Relaxed point defects in ScLa3Mo8Al16 (I4/mmm)

Each is one defect in a periodic cell, named by the atoms that it adds and removes. Nearby atoms may have rearranged, and its site needn't be the most stable one. Unless it was free, the lattice is the bulk crystal's, which may come from another functional.

One La vacancy (Al32La5Mo16Sc2), relaxed in r2SCAN:
55
Lattice="9.6114 0 0 0 -9.6114 0 0 0 -10.716" pbc="T T T"
Al 4.806 -7.794 -10.699
Al 1.78 -4.806 -10.687
La 4.806 -4.806 -10.687
Al 7.831 -4.806 -10.687
Al 4.806 -1.817 -10.699
Sc 0 0 -10.707
Al 2.849 0 -10.701
Al 6.763 0 -10.701
Mo 2.41 -7.225 -9.378
Mo 7.201 -7.225 -9.378
Mo 2.41 -2.386 -9.378
Mo 7.201 -2.386 -9.378
Al 1.684 0 -8.105
Al 7.928 0 -8.105
Al 0 -7.381 -8.044
Al 4.806 -6.49 -7.969
Al 2.576 -4.806 -8.03
Al 7.036 -4.806 -8.03
Al 4.806 -3.122 -7.969
Al 0 -2.23 -8.044
La 4.806 0 -8.037
Mo 2.419 -7.216 -6.696
Mo 7.192 -7.216 -6.696
Mo 2.419 -2.395 -6.696
Mo 7.192 -2.395 -6.696
Al 4.806 -7.655 -5.373
Al 0 -6.586 -5.387
Al 1.958 -4.806 -5.355
Sc 4.806 -4.806 -5.367
Al 7.654 -4.806 -5.355
Al 0 -3.025 -5.387
Al 4.806 -1.957 -5.373
La 0 0 -5.387
Al 2.989 0 -5.375
Al 6.623 0 -5.375
Mo 2.407 -7.204 -4.014
Mo 7.204 -7.204 -4.014
Mo 2.407 -2.407 -4.014
Mo 7.204 -2.407 -4.014
Al 4.806 -6.645 -2.718
La 0 -4.806 -2.679
Al 2.969 -4.806 -2.709
Al 6.643 -4.806 -2.709
Al 4.806 -2.966 -2.718
La 4.806 0 -2.679
Al 0 -7.774 -2.649
Al 0 -1.837 -2.649
Al 1.84 0 -2.64
Al 7.772 0 -2.64
Mo 2.398 -7.213 -1.344
Mo 7.213 -7.213 -1.344
Mo 2.398 -2.399 -1.344
Mo 7.213 -2.399 -1.344
Al 0 -6.763 -0.003
Al 0 -2.848 -0.003

One Sc vacancy (Al32La6Mo16Sc), relaxed in r2SCAN:
55
Lattice="9.6114 0 0 0 -9.6114 0 0 0 -10.716" pbc="T T T"
Mo 2.427 -7.184 -9.37
Mo 7.184 -7.184 -9.37
Mo 2.427 -2.427 -9.37
Mo 7.184 -2.427 -9.37
La 0 -4.806 -8.076
La 4.806 0 -8.076
Al 0 -7.77 -8.042
Al 4.806 -6.643 -7.998
Al 2.969 -4.806 -7.998
Al 6.643 -4.806 -7.998
Al 4.806 -2.969 -7.998
Al 0 -1.842 -8.042
Al 1.842 0 -8.042
Al 7.77 0 -8.042
Mo 2.414 -7.198 -6.696
Mo 7.198 -7.198 -6.696
Mo 2.414 -2.414 -6.696
Mo 7.198 -2.414 -6.696
Al 4.806 -7.658 -5.358
Al 0 -6.615 -5.358
Al 1.953 -4.806 -5.358
Sc 4.806 -4.806 -5.358
Al 7.658 -4.806 -5.358
Al 0 -2.996 -5.358
Al 4.806 -1.953 -5.358
La 0 0 -5.358
Al 2.996 0 -5.358
Al 6.615 0 -5.358
Mo 2.414 -7.198 -4.02
Mo 7.198 -7.198 -4.02
Mo 2.414 -2.414 -4.02
Mo 7.198 -2.414 -4.02
Al 0 -7.77 -2.674
Al 4.806 -6.643 -2.718
Al 2.969 -4.806 -2.718
Al 6.643 -4.806 -2.718
Al 4.806 -2.969 -2.718
Al 0 -1.842 -2.674
Al 1.842 0 -2.674
Al 7.77 0 -2.674
La 0 -4.806 -2.64
La 4.806 0 -2.64
Mo 2.427 -7.184 -1.346
Mo 7.184 -7.184 -1.346
Mo 2.427 -2.427 -1.346
Mo 7.184 -2.427 -1.346
Al 4.806 -7.864 0
Al 0 -7.051 0
Al 1.747 -4.806 0
La 4.806 -4.806 0
Al 7.864 -4.806 0
Al 0 -2.56 0
Al 4.806 -1.747 0
Al 2.56 0 0
Al 7.051 0 0

One Mo vacancy (Al32La6Mo15Sc2), relaxed in r2SCAN:
55
Lattice="9.6114 0 0 0 -9.6114 0 0 0 -10.716" pbc="T T T"
Al 7.767 -4.799 -10.691
La 4.716 -4.828 -10.559
Mo 7.214 -7.207 -9.359
Mo 7.212 -2.383 -9.366
Mo 2.369 -2.298 -9.41
Al 2.476 -7.204 -9.325
La 4.816 -9.596 -8.077
Al 7.775 -9.602 -8.068
La 0.452 -4.797 -8.055
Al 9.594 -1.855 -8.09
Al 9.582 -7.746 -8.014
Al 6.814 -4.793 -7.998
Al 1.821 -0.014 -8.017
Al 4.731 -3.091 -7.936
Al 4.8 -6.489 -7.806
Mo 2.398 -7.268 -6.679
Mo 7.22 -7.211 -6.68
Mo 2.387 -2.36 -6.736
Mo 7.216 -2.395 -6.704
Al 0.028 -6.623 -5.37
Al 7.695 -4.809 -5.384
Al 0.02 -3.001 -5.376
Al 4.815 -1.96 -5.389
Al 2.988 -0.006 -5.408
Al 6.628 0 -5.38
Al 4.808 -7.654 -5.347
Al 2.02 -4.827 -5.307
Sc 4.861 -4.794 -5.29
La 0.003 -0.007 -5.349
Mo 2.403 -7.228 -3.971
Mo 7.201 -7.196 -4.012
Mo 2.415 -2.415 -4.048
Mo 7.202 -2.419 -4.016
Al 4.802 -6.651 -2.675
Al 2.963 -4.808 -2.697
Al 6.63 -4.812 -2.665
La 9.586 -4.81 -2.711
Al 4.807 -2.979 -2.693
La 4.793 -0.017 -2.73
Al 1.827 -9.607 -2.63
Al 9.607 -7.773 -2.625
Al 9.601 -1.842 -2.645
Al 7.763 -0.001 -2.635
Mo 7.208 -7.211 -1.356
Mo 2.388 -2.378 -1.404
Mo 2.385 -7.216 -1.278
Mo 7.198 -2.406 -1.345
Al 1.776 -4.726 -0.18
Al 4.864 -7.808 -0.099
Al 2.86 -0.021 -0.069
Al 9.569 -6.756 -0.041
Al 9.594 -2.829 -0.017
Al 4.805 -1.831 -0.029
Al 6.771 -0.003 -0.008
Sc 9.608 -0.008 -0.009

One Al vacancy (Al31La6Mo16Sc2), relaxed in r2SCAN:
55
Lattice="9.6114 0 0 0 -9.6114 0 0 0 -10.716" pbc="T T T"
Mo 2.409 -7.272 -9.372
Mo 7.216 -7.215 -9.377
Mo 7.216 -2.396 -9.377
Mo 2.409 -2.34 -9.372
La 0.085 -4.806 -8.169
Al 9.602 -7.77 -8.072
Al 9.602 -1.841 -8.072
Al 1.827 0 -8.109
Al 7.766 0 -8.079
Al 4.825 -6.646 -7.995
Al 6.675 -4.806 -8.024
Al 4.825 -2.965 -7.995
La 4.792 0 -8.048
Al 3.005 -4.806 -7.865
Mo 2.414 -7.218 -6.699
Mo 7.218 -7.199 -6.697
Mo 2.414 -2.393 -6.699
Mo 7.218 -2.412 -6.697
Al 4.822 -7.654 -5.358
Al 0.001 -6.609 -5.358
Al 1.947 -4.806 -5.358
Sc 4.834 -4.806 -5.358
Al 7.68 -4.806 -5.358
Al 0.001 -3.003 -5.358
Al 4.822 -1.958 -5.358
La 0.028 0 -5.358
Al 3.014 0 -5.358
Al 6.637 0 -5.358
Mo 2.414 -7.218 -4.017
Mo 7.218 -7.199 -4.019
Mo 2.414 -2.393 -4.017
Mo 7.218 -2.412 -4.019
Al 3.005 -4.806 -2.851
Al 4.825 -6.646 -2.721
Al 6.675 -4.806 -2.692
Al 4.825 -2.965 -2.721
La 4.792 0 -2.668
Al 9.602 -7.77 -2.644
Al 9.602 -1.841 -2.644
Al 1.827 0 -2.607
Al 7.766 0 -2.637
La 0.085 -4.806 -2.547
Mo 2.409 -7.272 -1.344
Mo 7.216 -7.215 -1.339
Mo 7.216 -2.396 -1.339
Mo 2.409 -2.34 -1.344
Al 4.825 -7.769 0
Al 0.028 -6.749 0
La 4.32 -4.806 0
Al 7.594 -4.806 0
Al 0.028 -2.863 0
Al 4.825 -1.842 0
Sc 0.002 0 0
Al 2.877 0 0
Al 6.761 0 0
